Relaxed structures: Pnma PdSi(011) on Ia-3 Dy2O3(110)

4 cells of PdSi(011) on 2 of Dy2O3(110), with [1-11] along [1-1-1]; the film is strained by +3.6% and −3.2% in the plane and −0.3% along its normal. The learned potential PET-MAD placed the film on the substrate, for up to three pairs of terminations. DFT then relaxed up to 6 Å on each side of the interface, with the rest of the substrate held and the rest of the film rigid, and the same atoms of each slab alone.

The interface (80 Dy, 120 O, 64 Pd and 64 Si atoms), relaxed in r2SCAN+rVV10:
328
Lattice="9.1537 0 0 3.0512 17.2604 0 0 0 43.2" pbc="T T F"
O 5.145 0.819 6.933
O 5.414 7.994 6.944
O 2.094 9.449 6.933
O 11.516 16.624 6.944
Dy 1.732 5.115 6.977
O 3.921 5.131 7.016
Dy 7.834 13.746 6.977
O 10.023 13.761 7.016
O 8.72 5.513 7.142
O 5.668 14.143 7.142
Dy 4.372 2.923 7.179
Dy 7.404 7.255 7.195
Dy 10.474 11.553 7.179
Dy 4.353 15.885 7.195
O 2.042 3.065 7.266
O 6.482 3.267 7.33
O 8.145 11.695 7.266
O 3.431 11.897 7.33
Dy 7.298 1.181 7.355
Dy 4.247 9.812 7.355
Dy 4.388 6.594 8.559
O 8.396 8.537 8.564
Dy 10.49 15.224 8.559
O 5.345 17.167 8.564
O 2.034 6.392 8.69
O 8.136 15.023 8.69
O 8.664 2.267 8.848
Dy 7.659 4.277 8.814
O 5.612 10.897 8.848
Dy 4.607 12.907 8.814
Dy 10.652 8.612 8.88
Dy 7.601 17.242 8.88
O 6.594 6.322 8.967
O 3.543 14.952 8.967
O 6.784 0.093 9.215
Dy 1.683 2.012 9.166
O 4.015 2.174 9.205
O 3.733 8.723 9.215
Dy 7.786 10.642 9.166
O 10.118 10.804 9.205
O 6.587 3.245 10.629
O 4.064 5.603 10.606
Dy 7.825 7.393 10.581
O 3.535 11.875 10.629
O 10.166 14.234 10.606
Dy 4.774 16.023 10.581
O 8.679 5.253 10.712
O 5.628 13.883 10.712
Dy 7.806 1.363 10.792
Dy 1.725 5.671 10.808
Dy 4.755 9.993 10.792
Dy 7.827 14.301 10.808
O 2.048 3.466 10.877
O 8.15 12.096 10.877
O 0.847 0.788 10.967
Dy 4.392 3.39 11.03
O 9.987 7.826 10.951
O 6.949 9.418 10.967
Dy 10.495 12.021 11.03
O 6.936 16.456 10.951
O 3.904 8.624 12.343
O 10.006 17.254 12.343
Dy 7.431 4.454 12.421
O 6.83 6.708 12.431
Dy 4.38 13.084 12.421
O 3.779 15.338 12.431
O 3.779 1.839 12.574
O 9.881 10.47 12.574
Dy 1.526 2.158 12.662
Dy 4.577 6.473 12.662
Dy 7.628 10.788 12.662
Dy 10.679 15.103 12.662
O 8.427 2.476 12.751
O 5.375 11.106 12.751
O 2.324 6.237 12.893
Dy 1.722 8.491 12.903
O 8.427 14.867 12.893
Dy 7.825 17.121 12.903
O 5.25 4.321 12.982
O 11.353 12.951 12.982
Dy 7.825 0.94 14.29
Dy 4.774 9.57 14.29
O 2.199 3.51 14.366
O 8.301 5.114 14.376
O 8.301 12.14 14.366
O 5.25 13.744 14.376
O 0.997 0.856 14.454
Dy 4.38 2.958 14.531
Dy 7.431 7.273 14.531
O 7.099 9.486 14.454
Dy 10.483 11.589 14.531
Dy 4.38 15.904 14.531
O 9.629 7.698 14.607
O 6.577 16.328 14.607
O 5.628 1.086 14.696
O 5.106 7.374 14.685
O 2.576 9.716 14.696
O 11.208 16.004 14.685
Dy 1.329 5.533 14.772
Dy 7.431 14.163 14.772
O 5.375 4.233 16.079
O 2.324 12.863 16.079
O 8.157 2.113 16.168
Dy 1.329 2.297 16.158
O 5.106 10.743 16.168
Dy 7.431 10.927 16.158
O 2.576 6.612 16.311
O 8.679 15.242 16.311
Dy 4.577 0 16.399
Dy 7.628 4.315 16.399
Dy 1.526 8.63 16.399
Dy 4.577 12.945 16.399
O 3.526 2.018 16.488
O 9.629 10.648 16.488
Dy 4.774 6.334 16.64
O 7.099 6.518 16.631
Dy 10.876 14.964 16.64
O 4.048 15.148 16.631
O 9.881 4.397 16.719
O 6.83 13.028 16.719
Dy 4.774 3.097 18.027
Dy 10.876 11.727 18.027
O 0.997 1.256 18.113
O 9.629 7.545 18.103
O 7.099 9.887 18.113
O 6.577 16.175 18.103
O 5.628 0.932 18.191
O 2.576 9.563 18.191
Dy 7.825 1.357 18.268
Dy 1.722 5.672 18.268
O 5.106 7.774 18.344
Dy 4.774 9.987 18.268
Dy 7.825 14.302 18.268
O 11.208 16.404 18.344
O 6.955 3.516 18.422
O 3.904 5.12 18.433
O 3.904 12.146 18.422
O 10.006 13.75 18.433
Dy 7.431 7.691 18.509
Dy 4.38 16.321 18.509
O 0.793 4.298 19.78
Dy 4.4 0.144 19.934
O 3.846 2.396 19.936
Dy 10.478 8.765 19.871
O 9.852 11.032 19.907
O 6.988 12.92 19.858
O 3.783 14.792 20.039
Dy 1.552 2.164 20.083
O 6.825 6.145 20.084
Dy 4.579 6.516 20.14
Dy 10.683 15.108 20.117
O 2.32 6.791 20.18
Dy 7.62 10.724 20.206
O 8.418 15.422 20.25
O 2.213 0.041 20.366
O 8.438 1.903 20.431
Dy 7.816 4.17 20.424
O 8.29 8.574 20.403
O 5.375 10.558 20.4
Dy 4.79 12.796 20.352
Dy 1.74 5.226 21.696
O 2.27 9.518 21.735
O 4.067 5.159 21.846
Dy 7.811 13.869 21.772
O 11.307 16.436 21.814
O 5.253 7.83 21.886
O 10.108 13.761 21.866
O 5.337 0.829 21.966
Dy 4.494 3.038 21.991
Dy 10.506 11.565 21.99
Dy 4.404 15.976 21.975
O 2.108 3.037 22.088
Dy 7.404 7.292 22.069
O 3.571 12.05 22.131
O 5.646 14.098 22.088
O 8.667 5.381 22.237
O 6.723 3.367 22.29
O 8.185 11.713 22.258
Dy 7.492 1.179 22.354
Dy 4.388 9.867 22.402
O 8.402 8.897 23.125
O 2.591 0.055 23.235
O 2.051 6.49 23.329
Dy 4.178 6.664 23.615
Dy 10.62 8.479 23.634
Dy 10.566 15.044 23.568
Dy 4.552 13.198 23.728
O 3.465 14.944 23.671
O 7.947 15.027 23.843
Dy 1.894 1.927 23.907
Dy 4.616 0.063 23.984
Dy 7.843 4.362 23.993
O 6.396 6.122 24.047
O 3.63 8.676 23.977
O 8.754 2.191 24.054
O 4.111 2.46 24.151
Dy 7.951 10.649 24.203
O 10.356 10.829 24.169
O 5.686 11.182 24.178
O 10.013 17.093 24.183
Si 7.63 14.665 25.53
Si 3.859 3.225 25.703
Si 9.086 1.892 25.784
Si 6.114 6.115 25.764
Si 10.998 10.608 25.754
Si 9.054 7.638 25.901
Si 5.425 11.638 25.852
Si 10.338 16.706 25.851
Pd 1.442 3.787 26.431
Pd 3.715 5.541 26.521
Pd 3.562 16.953 26.541
Pd 3.105 12.438 26.555
Pd 7.646 12.506 26.609
Pd 5.31 14.086 26.574
Pd 6.024 3.896 26.652
Pd 6.806 8.193 26.745
Pd 2.188 8.292 26.679
Pd 9.756 14.393 26.702
Pd 2.736 1.328 26.841
Pd 8.126 16.854 26.788
Pd 8.168 5.671 26.991
Pd 4.345 9.935 26.994
Pd 8.955 9.939 26.989
Pd 7.237 1.381 27.136
Si 2.949 14.742 27.327
Si 1.397 6.087 27.382
Si 5.85 16.241 27.42
Si 4.481 7.605 27.474
Si 9.924 12.096 27.475
Si 4.926 1.887 27.594
Si 8.366 3.428 27.574
Si 6.645 10.453 27.628
Si 1.603 2.689 28.639
Si 4.81 4.268 28.731
Si 10.151 8.534 28.708
Si 3.166 11.298 28.712
Si 6.367 12.902 28.681
Si 11.67 17.183 28.692
Si 6.941 6.993 28.791
Si 8.47 15.582 28.76
Pd 1.735 0.411 29.431
Pd 2.505 4.793 29.361
Pd 8.679 13.33 29.413
Pd 4.043 13.406 29.38
Pd 6.258 0.436 29.527
Pd 7.112 4.705 29.498
Pd 3.287 9.027 29.484
Pd 7.841 9.09 29.505
Pd 10.841 15.138 29.647
Pd 8.533 2.18 29.74
Pd 4.709 6.522 29.744
Pd 9.31 6.507 29.748
Pd 10.088 10.827 29.708
Pd 6.206 15.148 29.716
Pd 3.901 2.253 29.82
Pd 5.48 10.889 29.816
Si 10.998 12.895 30.546
Si 6.224 2.683 30.602
Si 9.467 4.249 30.562
Si 2.41 6.997 30.576
Si 5.616 8.599 30.583
Si 7.789 11.343 30.6
Si 3.925 15.631 30.557
Si 7.106 17.211 30.573
Si 0.739 0.902 31.626
Si 2.823 3.697 31.628
Si 6.079 5.217 31.626
Si 8.163 8.012 31.628
Si 2.264 9.532 31.626
Si 4.349 12.327 31.628
Si 7.604 13.848 31.626
Si 9.689 16.642 31.628
Pd 2.997 1.42 32.406
Pd 7.586 1.425 32.435
Pd 3.772 5.74 32.435
Pd 8.337 5.735 32.406
Pd 4.523 10.05 32.406
Pd 9.111 10.055 32.435
Pd 5.297 14.37 32.435
Pd 9.862 14.365 32.406
Pd 0.625 3.168 32.718
Pd 5.16 3.217 32.733
Pd 1.346 7.532 32.733
Pd 5.965 7.483 32.718
Pd 2.151 11.798 32.718
Pd 6.686 11.847 32.733
Pd 7.49 16.113 32.718
Pd 2.872 16.162 32.733
Si 5.368 0.939 33.495
Si 7.465 3.712 33.492
Si 1.554 5.254 33.495
Si 3.651 8.027 33.492
Si 6.894 9.569 33.495
Si 8.99 12.342 33.492
Si 3.08 13.884 33.495
Si 5.176 16.657 33.492
Si 1.891 1.853 34.649
Si 7.23 6.168 34.649
Si 3.416 10.483 34.649
Si 8.756 14.798 34.649
Si 7.791 0.268 34.672
Si 3.977 4.583 34.672
Si 9.317 8.898 34.672
Si 5.503 13.213 34.672
Pd 8.677 2.399 35.237
Pd 4.863 6.714 35.237
Pd 10.203 11.029 35.237
Pd 6.389 15.344 35.237
Pd 4.206 2.276 35.263
Pd 9.546 6.591 35.263
Pd 5.732 10.906 35.263
Pd 11.072 15.221 35.263
Pd 6.285 4.087 35.529
Pd 2.471 8.402 35.529
Pd 7.811 12.717 35.529
Pd 3.997 17.032 35.529
Pd 1.684 4.09 35.562
Pd 7.024 8.405 35.562
Pd 3.21 12.72 35.562
Pd 8.55 17.035 35.562
Si 3.194 0.323 36.28
Si 6.517 1.812 36.296
Si 8.534 4.638 36.28
Si 2.703 6.128 36.296
Si 4.72 8.953 36.28
Si 8.043 10.443 36.296
Si 10.059 13.268 36.28
Si 4.229 14.758 36.296

The strained slab of Pnma PdSi(011) alone (64 Pd and 64 Si atoms), relaxed in r2SCAN+rVV10:
128
Lattice="9.1537 0 0 3.0512 17.2604 0 0 0 24" pbc="T T F"
Si 0.488 1.819 6.715
Si 3.774 3.325 6.743
Si 5.828 6.135 6.714
Si 9.114 7.641 6.743
Si 2.014 10.45 6.715
Si 5.3 11.956 6.743
Si 7.354 14.765 6.715
Si 10.64 16.271 6.743
Pd 1.473 3.856 7.536
Pd 6.813 8.171 7.536
Pd 2.999 12.486 7.536
Pd 8.339 16.801 7.536
Pd 6.025 3.886 7.57
Pd 2.211 8.201 7.57
Pd 7.55 12.516 7.57
Pd 3.736 16.831 7.57
Pd 7.441 1.232 7.811
Pd 2.784 1.348 7.802
Pd 3.627 5.548 7.811
Pd 8.123 5.663 7.803
Pd 8.967 9.863 7.811
Pd 4.309 9.979 7.802
Pd 5.153 14.178 7.811
Pd 9.649 14.294 7.802
Si 5.098 1.79 8.397
Si 8.333 3.356 8.374
Si 1.284 6.105 8.397
Si 4.519 7.671 8.374
Si 6.624 10.42 8.397
Si 9.859 11.986 8.374
Si 2.809 14.735 8.397
Si 6.045 16.301 8.374
Si 1.607 2.665 9.586
Si 4.812 4.248 9.584
Si 6.947 6.98 9.586
Si 10.151 8.564 9.584
Si 3.133 11.295 9.586
Si 6.337 12.879 9.584
Si 8.472 15.61 9.586
Si 11.677 17.194 9.584
Pd 1.767 0.399 10.364
Pd 6.319 0.446 10.365
Pd 7.106 4.714 10.364
Pd 2.505 4.761 10.365
Pd 3.292 9.03 10.364
Pd 7.845 9.076 10.365
Pd 8.632 13.345 10.364
Pd 4.031 13.392 10.365
Pd 3.961 2.217 10.644
Pd 8.538 2.2 10.634
Pd 4.724 6.515 10.634
Pd 9.301 6.533 10.643
Pd 5.487 10.848 10.643
Pd 10.064 10.83 10.634
Pd 6.25 15.145 10.634
Pd 10.826 15.163 10.644
Si 9.454 4.26 11.45
Si 5.64 8.575 11.45
Si 10.979 12.89 11.45
Si 7.165 17.205 11.45
Si 6.231 2.694 11.468
Si 2.417 7.009 11.468
Si 7.756 11.324 11.468
Si 3.942 15.639 11.468
Si 0.731 0.886 12.513
Si 2.816 3.68 12.514
Si 6.071 5.201 12.513
Si 8.155 7.995 12.514
Si 2.257 9.516 12.513
Si 4.341 12.311 12.514
Si 7.596 13.831 12.513
Si 9.681 16.626 12.514
Pd 2.989 1.404 13.292
Pd 7.578 1.409 13.321
Pd 3.764 5.724 13.321
Pd 8.329 5.719 13.292
Pd 4.515 10.034 13.292
Pd 9.104 10.039 13.321
Pd 9.855 14.349 13.292
Pd 5.29 14.354 13.321
Pd 0.618 3.152 13.604
Pd 5.152 3.201 13.619
Pd 1.338 7.516 13.619
Pd 5.957 7.467 13.604
Pd 2.143 11.782 13.604
Pd 6.678 11.831 13.619
Pd 2.864 16.146 13.619
Pd 7.483 16.097 13.604
Si 5.361 0.923 14.382
Si 7.457 3.695 14.378
Si 1.546 5.238 14.382
Si 3.643 8.01 14.378
Si 6.886 9.553 14.382
Si 8.982 12.325 14.378
Si 3.072 13.868 14.382
Si 5.168 16.641 14.378
Si 1.883 1.836 15.536
Si 7.223 6.151 15.536
Si 3.408 10.466 15.536
Si 8.748 14.782 15.536
Si 7.784 0.252 15.559
Si 3.97 4.567 15.559
Si 9.309 8.882 15.559
Si 5.495 13.197 15.559
Pd 4.199 2.26 16.149
Pd 8.67 2.383 16.123
Pd 9.538 6.575 16.149
Pd 4.856 6.698 16.123
Pd 5.724 10.89 16.149
Pd 10.195 11.013 16.123
Pd 11.064 15.205 16.149
Pd 6.381 15.328 16.123
Pd 1.676 4.074 16.448
Pd 6.278 4.071 16.415
Pd 2.464 8.386 16.415
Pd 7.016 8.389 16.448
Pd 3.202 12.704 16.448
Pd 7.803 12.701 16.415
Pd 3.989 17.016 16.415
Pd 8.542 17.019 16.448
Si 3.187 0.306 17.166
Si 6.51 1.796 17.182
Si 8.526 4.622 17.166
Si 2.696 6.111 17.182
Si 4.712 8.937 17.166
Si 8.035 10.426 17.182
Si 10.052 13.252 17.166
Si 4.221 14.742 17.182

The interface (80 Dy, 120 O, 64 Pd and 64 Si atoms), relaxed in r2SCAN+rVV10:
328
Lattice="9.1537 0 0 3.0512 17.2604 0 0 0 43.2" pbc="T T F"
O 0.855 4.252 6.846
O 6.957 12.883 6.846
O 3.824 2.335 6.908
O 9.926 10.965 6.908
Dy 4.31 0.214 7.033
Dy 10.412 8.844 7.033
O 6.643 5.915 7.064
O 2.444 6.97 7.105
O 3.592 14.545 7.064
O 8.546 15.6 7.105
Dy 1.538 2.22 7.213
Dy 4.603 6.518 7.243
Dy 7.64 10.85 7.213
Dy 10.706 15.148 7.243
O 8.491 1.954 7.416
Dy 7.912 4.162 7.391
O 5.439 10.584 7.416
Dy 4.861 12.792 7.391
O 2.265 0.017 7.455
O 8.367 8.647 7.455
Dy 1.72 5.336 8.558
Dy 7.823 13.966 8.558
O 4.033 5.219 8.835
O 5.244 7.819 8.796
O 10.135 13.849 8.835
O 11.347 16.449 8.796
O 5.242 0.812 8.857
Dy 4.401 2.991 8.947
Dy 7.441 7.254 8.871
O 2.191 9.442 8.857
Dy 10.503 11.621 8.947
Dy 4.39 15.884 8.871
O 2.08 3.1 9.132
O 6.592 3.377 9.093
O 8.688 5.39 9.093
O 8.183 11.73 9.132
O 3.541 12.008 9.093
O 5.636 14.021 9.093
Dy 7.465 1.255 9.198
Dy 4.414 9.885 9.198
O 8.42 8.53 10.508
O 5.369 17.16 10.508
O 2.052 6.427 10.583
Dy 4.372 6.618 10.628
O 8.154 15.057 10.583
Dy 10.475 15.248 10.628
O 8.691 2.306 10.773
Dy 7.641 4.323 10.847
O 5.64 10.936 10.773
Dy 4.59 12.954 10.847
Dy 4.572 0 10.86
O 6.577 6.33 10.911
Dy 10.674 8.63 10.86
O 3.526 14.96 10.911
Dy 1.731 2.022 11.075
O 4.048 2.21 11.075
Dy 7.834 10.652 11.075
O 10.151 10.84 11.075
O 6.841 0.073 11.171
O 3.79 8.703 11.171
O 6.577 3.23 12.548
Dy 7.825 7.412 12.472
O 3.526 11.86 12.548
Dy 4.774 16.043 12.472
O 8.679 5.248 12.637
O 4.048 5.572 12.559
O 5.628 13.878 12.637
O 10.151 14.202 12.559
Dy 7.825 1.357 12.713
Dy 1.722 5.672 12.713
Dy 4.774 9.987 12.713
Dy 7.825 14.302 12.713
O 2.054 3.459 12.79
O 8.157 12.089 12.79
O 0.852 0.805 12.878
O 10.006 7.831 12.868
O 6.955 9.435 12.878
O 6.955 16.462 12.868
Dy 4.38 3.375 12.954
Dy 10.483 12.006 12.954
Dy 7.431 4.454 14.341
O 3.904 8.624 14.262
Dy 4.38 13.084 14.341
O 10.006 17.254 14.262
O 6.83 6.708 14.35
O 3.779 15.338 14.35
O 3.779 1.839 14.493
O 9.881 10.47 14.493
Dy 1.526 2.158 14.582
Dy 4.577 6.473 14.582
Dy 7.628 10.788 14.582
Dy 10.679 15.103 14.582
O 8.427 2.476 14.67
O 5.375 11.106 14.67
O 2.324 6.237 14.813
Dy 1.722 8.491 14.822
O 8.427 14.867 14.813
Dy 7.825 17.121 14.822
O 5.25 4.321 14.901
O 11.353 12.951 14.901
Dy 7.825 0.94 16.209
Dy 4.774 9.57 16.209
O 2.199 3.51 16.285
O 8.301 5.114 16.296
O 8.301 12.14 16.285
O 5.25 13.744 16.296
O 0.997 0.856 16.373
O 7.099 9.486 16.373
Dy 4.38 2.958 16.45
Dy 7.431 7.273 16.45
O 9.629 7.698 16.527
Dy 10.483 11.589 16.45
Dy 4.38 15.904 16.45
O 6.577 16.328 16.527
O 5.628 1.086 16.615
O 5.106 7.374 16.605
O 2.576 9.716 16.615
O 11.208 16.004 16.605
Dy 1.329 5.533 16.691
Dy 7.431 14.163 16.691
O 5.375 4.233 17.999
O 2.324 12.863 17.999
O 8.157 2.113 18.087
Dy 1.329 2.297 18.078
O 5.106 10.743 18.087
Dy 7.431 10.927 18.078
O 2.576 6.612 18.23
O 8.679 15.242 18.23
Dy 4.577 0 18.319
Dy 7.628 4.315 18.319
Dy 1.526 8.63 18.319
Dy 4.577 12.945 18.319
O 3.526 2.018 18.407
O 9.629 10.648 18.407
O 7.099 6.518 18.55
O 4.048 15.148 18.55
O 9.881 4.397 18.638
Dy 4.774 6.334 18.559
O 6.83 13.028 18.638
Dy 10.876 14.964 18.559
Dy 4.774 3.101 19.926
O 0.946 1.281 20.046
Dy 10.883 11.713 19.989
O 5.624 0.929 20.126
O 9.611 7.589 20.063
O 7.144 9.924 20.087
O 6.577 16.202 20.051
Dy 7.808 1.381 20.238
Dy 1.71 5.679 20.173
O 5.148 7.799 20.15
O 2.561 9.556 20.169
Dy 4.781 9.998 20.173
Dy 7.822 14.295 20.18
O 11.176 16.412 20.216
O 3.863 5.097 20.268
O 3.91 12.145 20.289
O 9.967 13.716 20.322
O 6.961 3.558 20.405
Dy 4.342 16.35 20.378
Dy 7.415 7.707 20.457
O 3.744 2.302 21.735
Dy 4.345 0.124 21.809
O 0.817 4.376 21.759
O 7.07 12.971 21.793
O 3.718 14.77 21.825
Dy 10.431 8.722 21.851
O 9.872 10.981 21.944
Dy 4.592 6.482 21.961
Dy 10.667 15.074 22.018
Dy 1.455 2.165 22.113
O 6.894 6.197 22.051
O 2.357 6.842 22.065
Dy 7.606 10.82 22.124
O 8.45 15.467 22.147
O 5.427 10.641 22.208
Dy 4.763 12.83 22.269
O 2.176 0.002 22.366
O 8.343 2.021 22.406
Dy 7.846 4.235 22.399
O 8.275 8.647 22.512
O 5.266 8.023 23.27
O 11.311 16.634 23.304
O 3.306 11.75 23.443
O 4.086 5.096 23.476
Dy 1.919 5.277 23.616
Dy 4.242 3.045 23.737
Dy 7.675 14.135 23.695
Dy 4.261 15.892 23.715
O 5.617 14.243 23.773
O 2.11 3.155 23.895
Dy 4.302 9.816 23.895
Dy 7.205 7.438 23.975
Dy 10.484 11.494 24.019
O 10.454 13.826 24.039
O 5.125 0.794 24.078
O 2.045 9.143 24.129
O 6.538 3.46 24.163
O 8.826 5.566 24.154
O 8.09 11.976 24.203
Dy 7.519 1.076 24.262
Si 4.485 0.889 25.695
Si 2.231 8.414 25.69
Si 10.742 14.118 25.689
Si 6.397 3.759 25.831
Si 9.121 5.522 25.825
Si 7.899 12.196 25.886
Si 6 9.685 25.974
Si 3.799 17.121 26.104
Pd 2.369 6.088 26.565
Pd 6.188 16.398 26.629
Pd 4.098 3.187 26.655
Pd 4.629 7.728 26.666
Pd 5.55 11.941 26.718
Pd 8.567 3.389 26.829
Pd 9.202 7.706 26.76
Pd 8.607 14.445 26.843
Pd 3.966 14.693 26.819
Pd 10.734 16.271 26.794
Pd 3.389 10.216 26.935
Pd 10.122 11.976 26.865
Pd 7.046 5.867 26.964
Pd 6.427 1.605 27.071
Pd 1.866 1.672 27.066
Pd 7.979 10.244 27.18
Si 4.693 5.405 27.363
Si 6.305 14.099 27.445
Si 1.739 3.996 27.517
Si 3.244 12.549 27.514
Si 10.302 9.696 27.638
Si 8.464 16.745 27.561
Si 6.92 8.143 27.653
Si 8.726 1.146 27.761
Si 4.536 8.896 28.745
Si 2.994 0.278 28.759
Si 5.136 3.022 28.798
Si 1.336 7.287 28.769
Si 6.674 11.621 28.809
Si 2.897 15.931 28.767
Si 8.374 4.586 28.855
Si 9.888 13.231 28.861
Pd 3.634 6.79 29.459
Pd 8.184 6.861 29.548
Pd 5.193 15.431 29.521
Pd 9.704 15.493 29.517
Pd 2.871 2.531 29.577
Pd 7.476 2.482 29.585
Pd 9.034 11.108 29.6
Pd 4.385 11.163 29.552
Pd 7.529 13.68 29.75
Pd 5.238 0.742 29.788
Pd 1.459 5.048 29.808
Pd 6.015 5.046 29.756
Pd 2.987 13.692 29.79
Pd 2.23 9.32 29.856
Pd 6.757 9.361 29.874
Pd 0.665 0.684 29.957
Si 3.76 4.581 30.642
Si 5.829 7.281 30.638
Si 7.391 15.933 30.638
Si 7.516 0.229 30.688
Si 0.538 2.99 30.663
Si 9.085 8.867 30.679
Si 2.082 11.619 30.651
Si 5.279 13.195 30.651
Si 3.894 2.037 31.71
Si 7.15 3.557 31.712
Si 9.234 6.352 31.71
Si 3.336 7.872 31.712
Si 5.42 10.667 31.71
Si 8.675 12.188 31.712
Si 10.76 14.982 31.71
Si 4.861 16.503 31.712
Pd 1.636 1.519 32.49
Pd 6.201 1.514 32.519
Pd 2.387 5.829 32.519
Pd 6.976 5.834 32.49
Pd 3.162 10.149 32.49
Pd 7.727 10.144 32.519
Pd 3.913 14.459 32.519
Pd 8.502 14.464 32.49
Pd 4.813 4.037 32.817
Pd 9.348 4.086 32.801
Pd 5.534 8.401 32.801
Pd 10.153 8.352 32.817
Pd 6.339 12.667 32.817
Pd 10.873 12.716 32.801
Pd 7.059 17.031 32.801
Pd 11.678 16.983 32.817
Si 8.419 2 33.579
Si 2.509 3.542 33.575
Si 4.605 6.315 33.579
Si 7.848 7.858 33.575
Si 9.944 10.63 33.579
Si 4.034 12.173 33.575
Si 6.13 14.945 33.579
Si 9.374 16.488 33.575
Si 2.743 1.086 34.733
Si 8.082 5.401 34.733
Si 4.269 9.717 34.733
Si 9.608 14.032 34.733
Si 5.996 2.671 34.756
Si 2.182 6.986 34.756
Si 7.521 11.301 34.756
Si 3.707 15.616 34.756
Pd 5.11 0.54 35.321
Pd 0.427 0.663 35.347
Pd 1.296 4.855 35.321
Pd 5.767 4.978 35.347
Pd 6.635 9.17 35.321
Pd 1.953 9.293 35.347
Pd 2.821 13.485 35.321
Pd 7.292 13.608 35.347
Pd 3.688 3.167 35.612
Pd 8.289 3.164 35.645
Pd 4.475 7.479 35.645
Pd 9.027 7.482 35.612
Pd 5.213 11.797 35.612
Pd 9.814 11.794 35.645
Pd 6 16.109 35.645
Pd 10.553 16.112 35.612
Si 7.27 1.126 36.38
Si 1.439 2.616 36.364
Si 3.456 5.441 36.38
Si 6.779 6.931 36.364
Si 8.795 9.757 36.38
Si 2.965 11.246 36.364
Si 4.981 14.072 36.38
Si 8.305 15.562 36.364
